Relaxed structures from a DFT study of these cases:
- As in place of one Al atom in the top plane of the Al/Co-terminated CoAl(110) surface
- As in place of one Al atom 2.1 Å below the Al/Co-terminated CoAl(110) surface
- As in place of one Al atom 4.1 Å below the Al/Co-terminated CoAl(110) surface

They can include metastable forms, forms that only their symmetry keeps from distorting, and reference structures, such as a clean host or a free molecule. Many lattices were held, and may come from another functional. Learned potentials proposed many of the starting structures, and made any amorphous part.

A slab (35 Al, 1 As and 36 Co atoms), relaxed in rev-vdW-DF2 with the first 24 atoms held:
72
Lattice="8.509 0 0 -2.8363 8.0223 0 0 0 23.5" pbc="T T F"
Al 0 0 5.5
Co 6.145 0.669 5.5
Al 3.782 1.337 5.5
Co 1.418 2.006 5.5
Al -0.945 2.674 5.5
Co 5.2 3.343 5.5
Al 2.836 4.011 5.5
Co 0.473 4.68 5.5
Al -1.891 5.348 5.5
Co 4.255 6.017 5.5
Al 1.891 6.685 5.5
Co -0.473 7.354 5.5
Co 4.255 0 7.506
Al 1.891 0.669 7.506
Co -0.473 1.337 7.506
Al 5.673 2.006 7.506
Co 3.309 2.674 7.506
Al 0.945 3.343 7.506
Co -1.418 4.011 7.506
Al 4.727 4.68 7.506
Co 2.364 5.348 7.506
Al 0 6.017 7.506
Co -2.364 6.685 7.506
Al 3.782 7.354 7.506
Co 6.146 0.668 9.513
Al 3.782 1.337 9.503
Co 1.418 2.006 9.513
Al -0.945 2.674 9.503
Co 5.199 3.344 9.513
Al 2.836 4.014 9.505
Co 0.471 4.681 9.513
Al -1.892 5.351 9.505
Co 4.254 6.017 9.517
Al 1.892 6.683 9.505
Co -0.471 7.353 9.513
Al -2.836 8.02 9.505
Al 1.886 0.664 11.521
Co -0.47 1.334 11.505
Al 5.673 2.006 11.519
Co 3.307 2.677 11.505
Al 0.951 3.347 11.521
Co -1.418 4.016 11.503
Al 4.73 4.673 11.529
Co 2.365 5.35 11.517
Al 0 6.017 11.529
Co 6.144 6.684 11.517
Al 3.779 7.361 11.529
Co 1.419 8.018 11.503
Al 8.498 0.005 13.539
Co 6.133 0.697 13.527
Al 3.757 1.326 13.481
Co 1.418 2.006 13.515
Al -0.92 2.686 13.481
Co 5.213 3.315 13.527
Al 2.847 4.006 13.539
Co 0.479 4.683 13.518
Al 6.618 5.337 13.54
Co 4.255 6.017 13.496
Al 1.891 6.697 13.54
Co -0.479 7.351 13.518
Co 4.264 0.073 15.441
Co 7.972 1.387 15.436
Co 3.374 2.625 15.436
Co 7.082 3.939 15.441
Co 2.367 5.353 15.452
Co 6.142 6.681 15.452
Al 1.858 0.675 15.645
Al 0.979 3.337 15.646
Al 4.719 4.707 15.63
Al 3.791 7.327 15.63
As 5.673 2.006 15.741
Al 0 6.017 15.65

A slab (35 Al, 1 As and 36 Co atoms), relaxed in rev-vdW-DF2 with the first 24 atoms held:
72
Lattice="8.509 0 0 -2.8363 8.0223 0 0 0 23.5" pbc="T T F"
Al 0 0 5.5
Co 6.145 0.669 5.5
Al 3.782 1.337 5.5
Co 1.418 2.006 5.5
Al -0.945 2.674 5.5
Co 5.2 3.343 5.5
Al 2.836 4.011 5.5
Co 0.473 4.68 5.5
Al -1.891 5.348 5.5
Co 4.255 6.017 5.5
Al 1.891 6.685 5.5
Co -0.473 7.354 5.5
Co 4.255 0 7.506
Al 1.891 0.669 7.506
Co -0.473 1.337 7.506
Al 5.673 2.006 7.506
Co 3.309 2.674 7.506
Al 0.945 3.343 7.506
Co -1.418 4.011 7.506
Al 4.727 4.68 7.506
Co 2.364 5.348 7.506
Al 0 6.017 7.506
Co -2.364 6.685 7.506
Al 3.782 7.354 7.506
Al 0 0 9.508
Co 6.143 0.666 9.517
Al 3.781 1.34 9.509
Co 1.421 2.003 9.512
Al 7.559 2.67 9.501
Co 5.199 3.34 9.512
Al 2.836 4.011 9.504
Co 0.474 4.682 9.512
Al -1.886 5.352 9.501
Co 4.252 6.019 9.512
Al 1.892 6.682 9.509
Co -0.47 7.356 9.517
Co 4.255 0 11.506
Al 1.891 0.672 11.528
Co 8.032 1.333 11.516
Al 5.671 2.007 11.527
Co 3.3 2.7 11.544
Al 0.908 3.327 11.485
Co -1.418 4.011 11.512
Al 4.765 4.695 11.485
Co 2.373 5.322 11.544
Al 0.002 6.016 11.527
Co -2.359 6.69 11.516
Al 3.782 7.35 11.528
Al 0 0 13.536
Co 6.152 0.671 13.509
Al 3.798 1.29 13.535
Co 1.435 2.042 13.5
Al 7.56 2.679 13.537
Co 5.161 3.359 13.498
As 2.836 4.011 13.538
Co 0.512 4.663 13.498
Al -1.887 5.343 13.537
Co 4.238 5.98 13.5
Al 1.875 6.732 13.535
Co -0.479 7.351 13.509
Co 8.028 1.335 15.444
Co 3.294 2.715 15.394
Co -1.418 4.011 15.445
Co 2.379 5.307 15.394
Co -2.355 6.687 15.444
Co 4.255 0 15.464
Al 1.889 0.685 15.653
Al 5.663 2.019 15.655
Al 0.011 6.004 15.654
Al 3.784 7.337 15.654
Al 0.901 3.326 15.774
Al 4.773 4.696 15.775

A slab (35 Al, 1 As and 36 Co atoms), relaxed in rev-vdW-DF2 with the first 24 atoms held:
72
Lattice="8.509 0 0 -2.8363 8.0223 0 0 0 23.5" pbc="T T F"
Al 0 0 5.5
Co 6.145 0.669 5.5
Al 3.782 1.337 5.5
Co 1.418 2.006 5.5
Al -0.945 2.674 5.5
Co 5.2 3.343 5.5
Al 2.836 4.011 5.5
Co 0.473 4.68 5.5
Al -1.891 5.348 5.5
Co 4.255 6.017 5.5
Al 1.891 6.685 5.5
Co -0.473 7.354 5.5
Co 4.255 0 7.506
Al 1.891 0.669 7.506
Co -0.473 1.337 7.506
Al 5.673 2.006 7.506
Co 3.309 2.674 7.506
Al 0.945 3.343 7.506
Co -1.418 4.011 7.506
Al 4.727 4.68 7.506
Co 2.364 5.348 7.506
Al 0 6.017 7.506
Co -2.364 6.685 7.506
Al 3.782 7.354 7.506
Al 0.001 0 9.507
Co 6.148 0.673 9.52
Al 3.781 1.335 9.507
Co 1.418 2.006 9.507
Al -0.945 2.677 9.507
Co 5.197 3.338 9.52
Al 2.835 4.011 9.507
Al 6.582 5.334 9.468
Co 4.254 6.017 9.521
Al 1.927 6.7 9.468
Co 0.464 4.706 9.553
Co -0.464 7.328 9.553
Al 1.873 0.717 11.526
Co 8.027 1.335 11.512
Al 5.673 2.006 11.529
Co 3.318 2.676 11.512
Al 0.963 3.295 11.527
Co -1.395 4.047 11.51
Al 4.723 4.682 11.53
Co 2.324 5.363 11.51
As 0 6.017 11.527
Co -2.324 6.671 11.51
Al 3.786 7.352 11.53
Co 1.394 7.986 11.51
Co 6.15 0.675 13.505
Al 3.78 1.331 13.536
Co 1.418 2.005 13.519
Al -0.945 2.68 13.536
Co 5.195 3.336 13.505
Al 2.833 4.013 13.536
Co 0.461 4.712 13.457
Co 4.254 6.017 13.506
Co -0.463 7.321 13.457
Al -2.834 8.02 13.536
Al 6.574 5.33 13.582
Al 1.934 6.703 13.582
Co -0.473 1.337 15.447
Co 3.306 2.673 15.447
Co 4.246 0.006 15.458
Co -1.413 4.003 15.458
Co 2.362 5.338 15.455
Co -2.365 6.694 15.455
Al 1.89 0.666 15.662
Al 5.671 2.005 15.662
Al 0.943 3.344 15.662
Al 4.724 4.678 15.672
Al -0.002 6.016 15.66
Al 3.78 7.354 15.672
